Relaxed structures: P21/m PbTi3O7(100) on P31c Si3N4(10-10)

2 cells of PbTi3O7(100) on 2 of Si3N4(10-10), with [010] along [1-210]; the film is strained by +4.7% and +1.7% in the plane and −2.2% along its normal. The learned potential PET-MAD placed the film on the substrate, for up to three pairs of terminations. DFT then relaxed up to 6 Å on each side of the interface, with the rest of the substrate held and the rest of the film rigid, and the same atoms of each slab alone.

The interface (96 N, 84 O, 12 Pb, 72 Si and 36 Ti atoms), relaxed in r2SCAN+rVV10:
300
Lattice="0 7.7442 0 -11.2272 0 0 0 0 53.76" pbc="T T F"
Si -5.657 0.753 7.382
Si -0.044 0.753 7.382
N -9.63 1.053 7.524
N -4.016 1.053 7.524
N -9.039 3.832 7.659
N -3.425 3.832 7.659
N -6.952 1.631 7.854
N -1.338 1.631 7.854
N -11.148 6.882 7.873
N -5.534 6.882 7.873
Si -8.588 2.337 8.006
Si -2.974 2.337 8.006
N -8.276 6.314 8.23
N -2.663 6.314 8.23
Si -9.547 7.311 8.484
Si -3.933 7.311 8.484
Si -8.569 4.718 8.974
Si -2.955 4.718 8.974
Si -6.773 6.425 8.993
Si -1.159 6.425 8.993
Si -6.821 1.581 9.672
Si -1.208 1.581 9.672
N -6.881 4.861 9.669
N -1.267 4.861 9.669
N -8.334 2.305 9.823
N -2.721 2.305 9.823
N -11.06 2.429 10.161
N -5.447 2.429 10.161
N -9.642 7.73 10.154
N -6.766 7.704 10.167
N -4.028 7.73 10.154
N -1.152 7.704 10.167
N -9.76 4.974 10.287
N -4.146 4.974 10.287
Si -5.645 4.106 10.599
Si -0.031 4.106 10.599
Si -9.627 1.611 10.685
Si -4.014 1.611 10.685
Si -9.611 6.413 11.237
Si -3.997 6.413 11.237
Si -6.785 7.4 11.84
Si -1.172 7.4 11.84
N -8.209 6.502 12.236
N -2.595 6.502 12.236
N -5.929 3.872 12.331
N -0.316 3.872 12.331
N -11.004 6.506 12.259
N -5.39 6.506 12.259
N -9.697 1.687 12.406
N -4.083 1.687 12.406
N -6.89 1.158 12.711
N -1.277 1.158 12.711
Si -5.615 2.301 12.982
Si -0.001 2.301 12.982
Si -5.615 5.221 13.366
Si -0.001 5.221 13.366
Si -8.422 1.349 13.531
Si -2.808 1.349 13.531
Si -8.422 6.173 13.915
Si -2.808 6.173 13.915
N -9.697 5.03 14.186
N -4.083 5.03 14.186
N -6.89 5.559 14.491
N -1.277 5.559 14.491
N -8.736 0 14.566
N -3.123 0 14.566
N -8.203 2.628 14.689
N -2.589 2.628 14.689
N -11.009 2.664 14.668
N -5.396 2.664 14.668
Si -9.587 3.558 15.102
Si -3.973 3.558 15.102
Si -6.78 2.557 15.68
Si -1.166 2.557 15.68
Si -6.78 5.501 16.224
Si -1.166 5.501 16.224
Si -8.422 0.222 16.252
Si -2.808 0.222 16.252
N -6.89 1.028 16.497
N -1.277 1.028 16.497
N -9.584 3.872 16.802
N -6.777 3.872 16.802
N -3.97 3.872 16.802
N -1.163 3.872 16.802
N -11.009 6.324 16.823
N -8.203 6.324 16.781
N -5.396 6.324 16.823
N -2.589 6.324 16.781
N -9.697 1.028 17.107
N -4.083 1.028 17.107
Si -5.615 0.222 17.352
Si -0.001 0.222 17.352
Si -9.587 5.501 17.38
Si -3.973 5.501 17.38
Si -9.587 2.557 17.923
Si -3.973 2.557 17.923
Si -6.78 3.558 18.502
Si -1.166 3.558 18.502
N -11.009 2.628 18.915
N -5.396 2.628 18.915
N -8.203 2.664 18.936
N -2.589 2.664 18.936
N -5.929 0 19.038
N -0.316 0 19.038
N -9.697 5.559 19.113
N -4.083 5.559 19.113
N -6.89 5.03 19.418
N -1.277 5.03 19.418
Si -5.615 6.173 19.689
Si -0.001 6.173 19.689
Si -5.615 1.349 20.073
Si -0.001 1.349 20.073
Si -8.422 5.221 20.238
Si -2.808 5.221 20.238
Si -8.422 2.301 20.622
Si -2.808 2.301 20.622
N -9.697 1.158 20.893
N -4.083 1.158 20.893
N -6.889 1.701 21.187
N -1.251 1.728 21.237
N -8.752 3.874 21.281
N -3.09 3.876 21.304
N -11.017 6.499 21.371
N -8.186 6.495 21.368
N -5.39 6.51 21.372
N -2.584 6.496 21.388
Si -9.585 7.401 21.751
Si -3.974 7.427 21.79
Si -6.78 6.418 22.39
Si -1.178 6.422 22.401
Si -6.785 1.635 22.919
Si -1.21 1.644 22.988
Si -8.458 4.075 22.983
Si -2.802 4.092 23.013
N -6.924 4.9 23.251
N -1.321 4.955 23.364
N -9.586 7.706 23.405
N -6.765 0.014 23.464
N -3.988 0.026 23.458
N -1.207 0.002 23.487
N -8.242 2.424 23.462
N -5.431 2.487 23.544
N -2.634 2.451 23.551
N -11.15 2.389 23.904
N -4.073 4.874 23.899
Si -9.596 1.549 24.015
N -9.659 4.832 23.953
Si -4.046 1.629 24.09
Si -5.654 4.118 24.173
Si -0.082 4.613 24.605
Si -9.579 6.45 24.589
Si -4.037 6.475 24.593
Si -1.17 7.277 25.158
Si -6.729 7.381 25.164
N -11.103 6.236 25.351
N -5.418 6.436 25.518
N -8.256 6.736 25.606
N -9.792 1.359 25.706
Si -0.102 2.154 25.723
N -2.753 6.82 25.727
N -6.021 3.738 25.838
N -4.159 1.579 25.875
N -0.415 3.772 26.14
N -6.938 1.012 26.191
N -1.238 0.962 26.188
Si -5.722 2.167 26.509
Si -2.916 0.623 26.596
Si -8.566 0.676 26.724
Pb -7.838 4.806 26.96
Pb -4.401 5.026 27.155
O -8.795 1.971 27.834
O -9.02 7.23 27.821
O -5.648 2.446 28.127
Ti -0.695 4.271 28.126
O -2.853 0.512 28.231
O -6.187 5.984 28.251
O -0.328 2.358 28.521
O -0.408 6.417 28.492
O -2.325 4.254 28.692
Ti -0.978 0.483 28.82
O -10.192 4.387 29.242
Ti -9.759 6.451 29.227
Ti -9.682 2.448 29.253
O -10.298 0.553 29.659
Ti -5.805 2.476 29.97
O -7.834 2.565 30.036
O -8.006 6.256 30.015
Ti -5.888 6.271 29.969
O -5.463 0.453 30.089
O -5.358 4.307 30.155
O -3.833 6.253 30.262
O -3.8 2.405 30.403
O -1.583 0.47 30.506
Ti -3.583 0.433 30.57
Ti -3.354 4.311 30.595
O -1.386 4.35 31.069
O -10.261 2.478 31.291
O -10.322 6.3 31.273
Ti -10.901 4.381 31.572
Ti -10.463 0.522 31.68
O -8.664 0.505 31.949
Ti -8.157 2.522 31.912
Ti -8.223 6.17 31.906
O -6.385 6.219 31.932
O -6.311 2.391 31.968
O -8.634 4.356 31.954
O -3.7 0.437 32.376
O -3.668 4.389 32.418
O -11.158 0.514 33.305
O -11.158 4.387 33.305
Pb -2.452 2.362 33.548
Pb -2.452 6.234 33.548
Pb -5.758 0.549 33.579
Pb -5.758 4.421 33.579
O -8.274 2.397 33.827
O -8.274 6.269 33.827
O -4.569 2.415 34.614
O -4.569 6.287 34.614
Ti -11.183 0.415 35.242
O -1.816 0.53 35.175
O -10.758 2.432 35.232
Ti -11.183 4.287 35.242
O -1.816 4.402 35.175
O -10.758 6.304 35.232
Ti -8.718 2.415 35.522
Ti -8.718 6.287 35.522
O -9.172 0.487 35.827
O -9.172 4.36 35.827
O -6.902 2.445 36.282
O -6.902 6.317 36.282
Ti -4.784 2.468 36.459
Ti -4.784 6.34 36.459
O -4.412 0.485 36.591
O -4.412 4.357 36.591
O -2.815 2.432 36.913
O -2.815 6.304 36.913
Ti -2.454 0.444 37.044
Ti -2.454 4.316 37.044
O -0.315 0.471 37.224
O -0.315 4.343 37.224
O -9.276 2.428 37.678
O -9.276 6.3 37.678
Ti -9.739 0.497 37.981
Ti -9.739 4.369 37.981
O -7.687 0.483 38.276
O -5.406 2.388 38.333
Ti -7.269 2.506 38.262
O -7.687 4.355 38.276
O -5.406 6.261 38.333
Ti -7.269 6.378 38.262
O -2.656 0.498 38.892
O -2.656 4.37 38.892
O -10.177 0.514 39.679
O -10.177 4.387 39.679
Pb -1.471 2.362 39.922
Pb -1.471 6.234 39.922
Pb -4.778 0.549 39.953
Pb -4.778 4.421 39.953
O -7.293 2.397 40.202
O -7.293 6.269 40.202
O -3.533 2.378 41.132
O -3.533 6.25 41.132
Ti -10.221 0.474 41.597
O -0.821 0.475 41.573
O -9.823 2.428 41.566
Ti -10.221 4.346 41.597
O -0.821 4.347 41.573
O -9.823 6.3 41.566
Ti -7.871 2.423 41.845
Ti -7.871 6.295 41.845
O -8.211 0.49 42.168
O -8.211 4.362 42.168
O -6.068 2.422 42.595
O -6.068 6.294 42.595
Ti -3.461 2.392 43.003
Ti -3.461 6.264 43.003
O -3.179 0.451 43.123
O -3.179 4.323 43.123
O -10.477 0.487 43.529
O -1.597 2.388 43.454
O -10.477 4.359 43.529
O -1.597 6.26 43.454
Ti -1.238 0.434 43.58
Ti -1.238 4.306 43.58
O -8.344 2.436 44.101
O -8.344 6.309 44.101
Ti -8.71 0.502 44.422
Ti -6.228 2.423 44.367
Ti -8.71 4.374 44.422
Ti -6.228 6.295 44.367
O -4.469 2.399 44.609
O -4.469 6.271 44.609
O -6.721 0.49 44.752
O -6.721 4.362 44.752
O -1.095 0.428 45.397
O -1.095 4.3 45.397
O -9.474 0.593 45.995
O -9.474 4.465 45.995
Pb -11.205 2.117 46.325
Pb -11.205 5.99 46.325

The strained slab of P21/m PbTi3O7(100) alone (84 O, 12 Pb and 36 Ti atoms), relaxed in r2SCAN+rVV10:
132
Lattice="0 7.7442 0 -11.2272 0 0 0 0 33.6" pbc="T T F"
Pb -7.543 4.168 7.085
O -9.191 2.681 7.694
O -9.16 5.77 7.713
Pb -3.728 6.135 7.819
O -6.213 2.754 8.333
O -5.93 5.888 8.335
O -0.664 2.316 8.945
O -0.65 6.156 8.912
O -2.865 0.257 8.955
O -2.898 4.359 8.984
Ti -9.822 2.333 9.234
Ti -9.845 6.132 9.217
Ti -1.052 0.392 9.313
Ti -1.092 4.214 9.359
O -10.257 0.367 9.488
O -10.312 4.238 9.709
Ti -6.142 2.363 9.997
O -8.102 2.304 10.146
O -8.065 6.168 10.133
Ti -6.151 6.185 10.084
O -5.691 0.397 10.151
O -4.065 2.334 10.512
O -5.715 4.262 10.503
O -4.099 6.197 10.48
Ti -3.887 0.423 10.686
Ti -3.88 4.233 10.775
O -1.301 0.404 11.054
O -1.368 4.209 11.098
O -10.385 2.301 11.539
O -10.379 6.19 11.529
Ti -10.707 0.383 11.861
Ti -10.697 4.242 11.852
O -8.774 0.366 12.112
Ti -8.327 2.311 12.09
O -6.529 2.263 12.141
O -8.764 4.245 12.123
Ti -8.35 6.199 12.093
O -6.528 6.244 12.141
O -3.857 0.392 12.527
O -3.817 4.281 12.616
O -0.09 0.398 13.49
O -0.09 4.27 13.49
Pb -2.612 2.245 13.733
Pb -2.612 6.118 13.733
Pb -5.918 0.433 13.764
Pb -5.918 4.305 13.764
O -8.433 2.281 14.012
O -8.433 6.153 14.012
O -4.729 2.299 14.799
O -4.729 6.171 14.799
Ti -0.115 0.299 15.428
O -1.976 0.413 15.36
O -10.918 2.316 15.418
Ti -0.115 4.171 15.428
O -1.976 4.285 15.36
O -10.918 6.188 15.418
Ti -8.878 2.299 15.708
Ti -8.878 6.171 15.708
O -9.332 0.371 16.012
O -9.332 4.243 16.012
O -7.062 2.328 16.468
O -7.062 6.2 16.468
Ti -4.943 2.352 16.644
Ti -4.943 6.224 16.644
O -4.572 0.369 16.776
O -4.572 4.241 16.776
O -2.975 2.316 17.099
O -2.975 6.188 17.099
Ti -2.614 0.328 17.23
Ti -2.614 4.2 17.23
O -0.475 0.355 17.41
O -0.475 4.227 17.41
O -9.436 2.312 17.864
O -9.436 6.184 17.864
Ti -9.899 0.381 18.167
Ti -9.899 4.253 18.167
Ti -7.429 2.39 18.448
Ti -7.429 6.262 18.448
O -7.847 0.367 18.461
O -5.566 2.272 18.518
O -7.847 4.239 18.461
O -5.566 6.144 18.518
O -2.816 0.382 19.077
O -2.816 4.254 19.077
O -10.337 0.398 19.865
O -10.337 4.27 19.865
Pb -4.938 0.433 20.139
Pb -1.631 2.245 20.108
Pb -4.938 4.305 20.139
Pb -1.631 6.118 20.108
O -7.453 2.281 20.387
O -7.453 6.153 20.387
O -3.693 2.262 21.318
O -3.693 6.134 21.318
Ti -10.381 0.358 21.782
O -0.981 0.358 21.759
O -9.983 2.312 21.752
Ti -10.381 4.23 21.782
O -0.981 4.23 21.759
O -9.983 6.184 21.752
Ti -8.031 2.307 22.03
Ti -8.031 6.179 22.03
O -8.371 0.374 22.353
O -8.371 4.246 22.353
O -6.227 2.306 22.78
O -6.227 6.178 22.78
Ti -3.62 2.276 23.189
Ti -3.62 6.148 23.189
O -3.339 0.334 23.308
O -3.339 4.206 23.308
O -1.757 2.272 23.639
O -1.757 6.144 23.639
O -10.637 0.371 23.714
O -10.637 4.243 23.714
Ti -1.398 0.318 23.765
Ti -1.398 4.19 23.765
O -8.504 2.32 24.286
O -8.504 6.192 24.286
Ti -8.87 0.386 24.607
Ti -6.387 2.307 24.553
Ti -8.87 4.258 24.607
Ti -6.387 6.179 24.553
O -4.628 2.283 24.794
O -4.628 6.155 24.794
O -6.88 0.374 24.937
O -6.88 4.246 24.937
O -1.255 0.311 25.582
O -1.255 4.184 25.582
O -9.633 0.477 26.18
O -9.633 4.349 26.18
Pb -0.138 2.001 26.511
Pb -0.138 5.873 26.511

The interface (96 N, 84 O, 12 Pb, 72 Si and 36 Ti atoms), relaxed in r2SCAN+rVV10:
300
Lattice="0 7.7442 0 -11.2272 0 0 0 0 53.76" pbc="T T F"
N -10.384 6.242 6.858
N -4.771 6.242 6.858
N -9.709 1.291 7.041
N -4.096 1.291 7.041
N -8.443 3.973 7.439
N -2.829 3.973 7.439
Si -10.549 0.008 7.549
Si -4.936 0.008 7.549
Si -9.388 5.329 7.741
Si -3.775 5.329 7.741
Si -9.474 2.566 8.05
Si -3.86 2.566 8.05
Si -7.068 3.574 8.708
Si -1.454 3.574 8.708
N -11.09 2.799 8.945
N -5.476 2.799 8.945
N -5.782 0 9.091
N -0.168 0 9.091
N -8.212 2.407 9.248
N -2.599 2.407 9.248
N -9.683 5.553 9.414
N -4.07 5.553 9.414
N -6.954 5.07 9.613
N -1.34 5.07 9.613
Si -5.631 6.179 9.868
Si -0.017 6.179 9.868
Si -5.647 1.431 10.136
Si -0.034 1.431 10.136
Si -8.431 5.232 10.531
Si -2.817 5.232 10.531
Si -8.442 2.238 10.898
Si -2.828 2.238 10.898
N -9.784 1.181 11.11
N -4.171 1.181 11.11
N -6.88 1.651 11.397
N -1.266 1.651 11.397
N -8.733 3.848 11.502
N -3.12 3.848 11.502
N -11.046 6.541 11.556
N -5.433 6.541 11.556
N -8.233 6.516 11.651
N -2.62 6.516 11.651
Si -9.64 7.454 12.012
Si -4.027 7.454 12.012
Si -6.78 6.429 12.598
Si -1.166 6.429 12.598
Si -6.78 1.629 13.141
Si -1.166 1.629 13.141
Si -8.422 4.094 13.169
Si -2.808 4.094 13.169
N -6.89 4.9 13.414
N -1.277 4.9 13.414
N -9.584 0 13.719
N -6.777 0 13.719
N -3.97 0 13.719
N -1.163 0 13.719
N -11.009 2.452 13.74
N -8.203 2.452 13.698
N -5.396 2.452 13.74
N -2.589 2.452 13.698
N -9.697 4.9 14.024
N -4.083 4.9 14.024
Si -9.587 1.629 14.297
Si -3.973 1.629 14.297
Si -5.615 4.094 14.269
Si -0.001 4.094 14.269
Si -9.587 6.429 14.84
Si -3.973 6.429 14.84
Si -6.78 7.431 15.419
Si -1.166 7.431 15.419
N -11.009 6.5 15.832
N -5.396 6.5 15.832
N -8.203 6.536 15.853
N -2.589 6.536 15.853
N -9.697 1.687 16.03
N -4.083 1.687 16.03
N -5.929 3.872 15.955
N -0.316 3.872 15.955
N -6.89 1.158 16.335
N -1.277 1.158 16.335
Si -5.615 2.301 16.606
Si -0.001 2.301 16.606
Si -5.615 5.221 16.99
Si -0.001 5.221 16.99
Si -8.422 1.349 17.155
Si -2.808 1.349 17.155
Si -8.422 6.173 17.539
Si -2.808 6.173 17.539
N -9.697 5.03 17.81
N -4.083 5.03 17.81
N -6.89 5.559 18.115
N -1.277 5.559 18.115
N -8.736 0 18.19
N -3.123 0 18.19
N -8.203 2.628 18.313
N -2.589 2.628 18.313
N -11.009 2.664 18.292
N -5.396 2.664 18.292
Si -9.587 3.558 18.726
Si -3.973 3.558 18.726
Si -6.78 2.557 19.304
Si -1.166 2.557 19.304
Si -6.78 5.501 19.848
Si -1.166 5.501 19.848
Si -8.422 0.222 19.876
Si -2.808 0.222 19.876
N -6.89 1.028 20.121
N -1.277 1.028 20.121
N -9.584 3.872 20.426
N -6.777 3.872 20.426
N -3.97 3.872 20.426
N -1.163 3.872 20.426
N -11.009 6.324 20.447
N -8.203 6.324 20.405
N -5.396 6.324 20.447
N -2.589 6.324 20.405
N -9.697 1.028 20.731
N -4.083 1.028 20.731
Si -5.615 0.222 20.975
Si -0.001 0.222 20.975
Si -9.587 5.501 21.004
Si -3.973 5.501 21.004
Si -9.615 2.567 21.515
Si -4.002 2.562 21.562
Si -6.801 3.596 22.149
Si -1.242 3.562 22.12
N -11.06 2.627 22.474
N -8.248 2.704 22.529
N -5.425 2.635 22.553
N -2.657 2.686 22.626
N -0.332 7.699 22.64
N -9.698 5.527 22.707
N -5.864 7.741 22.679
N -4.059 5.518 22.784
N -1.349 5.029 22.993
N -6.907 5.066 23.109
Si -0.032 6.087 23.23
Si -5.562 6.174 23.37
Si -0.055 1.347 23.584
Si -5.593 1.349 23.72
Si -8.47 5.296 23.912
Si -2.78 5.286 23.994
Si -8.51 2.315 24.172
Si -2.835 2.379 24.34
N -9.791 1.177 24.476
N -4.128 1.255 24.69
N -6.972 1.705 24.717
N -1.273 1.703 24.73
N -8.759 3.879 24.917
N -11.003 6.189 24.89
N -5.342 6.543 25.042
N -2.89 3.927 25.138
N -8.332 6.631 25.06
N -2.525 6.658 25.067
Si -9.885 7.411 25.372
Si -3.962 7.488 25.649
Si -6.81 6.493 25.991
Si -1.039 6.478 26.04
Si -0.78 1.54 26.333
Si -7.162 1.357 26.36
Si -8.021 3.898 26.458
N -11.179 0.108 26.618
N -6.966 5.056 26.842
Si -2.429 4.017 26.877
N -6.6 0.029 27.048
N -8.104 2.413 27.172
N -1.537 2.562 27.335
N -1.439 5.392 27.256
O -3.808 7.719 27.278
O -3.748 3.999 27.859
Pb -6.311 5.902 28.995
Ti -3.544 0.058 29.231
O -1.628 0.129 29.175
Pb -6.543 2.028 29.194
Ti -1.154 5.869 29.219
O -7.768 0.011 29.414
Ti -1.188 2.093 29.352
O -7.776 4.131 29.382
O -10.677 2.039 29.46
O -10.656 5.936 29.474
O -1.571 4.003 29.585
Ti -3.537 3.946 29.72
O -3.226 2.022 29.836
O -3.224 5.979 29.801
O -5.021 0.17 30.324
O -5.218 3.962 30.465
O -8.369 2.071 31.031
Ti -8.254 4.036 31.044
Ti -8.26 0.082 31.058
O -8.406 5.934 31.257
O -10.138 0.124 31.39
O -1.041 2.02 31.431
Ti -10.383 2.067 31.374
O -10.134 4 31.379
Ti -10.445 5.948 31.408
O -1.071 5.98 31.424
O -3.133 3.994 31.887
O -3.112 0.118 32.069
Ti -2.79 2.018 32.223
Ti -2.791 5.954 32.22
Ti -5.101 0.118 32.409
O -6.95 0.182 32.397
O -4.776 2.065 32.432
Ti -5.149 3.98 32.446
O -4.798 5.937 32.399
O -7.012 3.97 32.474
O -9.91 2.05 33.223
O -10.003 5.928 33.279
O -2.376 2.025 33.9
O -2.376 5.896 33.9
Pb -11.082 0.177 34.143
Pb -11.082 4.049 34.143
Pb -7.775 1.99 34.174
Pb -7.775 5.862 34.174
O -5.26 0.142 34.422
O -5.26 4.014 34.422
O -8.964 0.124 35.209
O -8.964 3.996 35.209
O -2.776 0.107 35.828
O -0.491 2.009 35.77
Ti -2.351 2.124 35.837
O -2.776 3.979 35.828
O -0.491 5.881 35.77
Ti -2.351 5.996 35.837
Ti -4.816 0.124 36.117
Ti -4.816 3.996 36.117
O -4.361 2.051 36.422
O -4.361 5.923 36.422
O -6.632 0.094 36.878
O -6.632 3.966 36.878
Ti -8.75 0.071 37.054
Ti -8.75 3.943 37.054
O -9.121 2.054 37.186
O -9.121 5.926 37.186
O -10.719 0.107 37.509
O -10.719 3.979 37.509
Ti -11.08 2.095 37.639
Ti -11.08 5.967 37.639
O -1.991 2.068 37.819
O -1.991 5.94 37.819
O -4.257 0.111 38.274
O -4.257 3.983 38.274
Ti -3.795 2.042 38.577
Ti -3.795 5.914 38.577
Ti -6.264 0.033 38.858
O -8.128 0.151 38.928
O -5.846 2.056 38.871
Ti -6.264 3.905 38.858
O -8.128 4.023 38.928
O -5.846 5.928 38.871
O -10.878 2.041 39.487
O -10.878 5.913 39.487
O -3.357 2.025 40.275
O -3.357 5.896 40.275
Pb -0.835 0.177 40.518
Pb -8.756 1.99 40.549
Pb -0.835 4.049 40.518
Pb -8.756 5.862 40.549
O -6.241 0.142 40.797
O -6.241 4.014 40.797
O -10.001 0.161 41.728
O -10.001 4.033 41.728
O -3.711 0.111 42.162
Ti -3.312 2.065 42.192
O -1.485 2.064 42.168
O -3.711 3.983 42.162
Ti -3.312 5.937 42.192
O -1.485 5.936 42.168
Ti -5.663 0.116 42.44
Ti -5.663 3.988 42.44
O -5.323 2.049 42.763
O -5.323 5.921 42.763
O -7.466 0.117 43.19
O -7.466 3.989 43.19
Ti -10.073 0.147 43.598
Ti -10.073 4.019 43.598
O -10.355 2.088 43.718
O -10.355 5.96 43.718
O -0.709 0.151 44.049
O -0.709 4.023 44.049
O -3.057 2.052 44.124
O -3.057 5.924 44.124
Ti -1.069 2.105 44.175
Ti -1.069 5.977 44.175
O -5.19 0.103 44.696
O -5.19 3.975 44.696
Ti -7.306 0.116 44.962
Ti -4.824 2.037 45.017
Ti -7.306 3.988 44.962
Ti -4.824 5.909 45.017
O -9.065 0.14 45.204
O -9.065 4.012 45.204
O -6.813 2.049 45.347
O -6.813 5.921 45.347
O -1.211 2.111 45.992
O -1.211 5.983 45.992
O -4.06 1.946 46.59
O -4.06 5.818 46.59
Pb -2.328 0.422 46.921
Pb -2.328 4.294 46.921
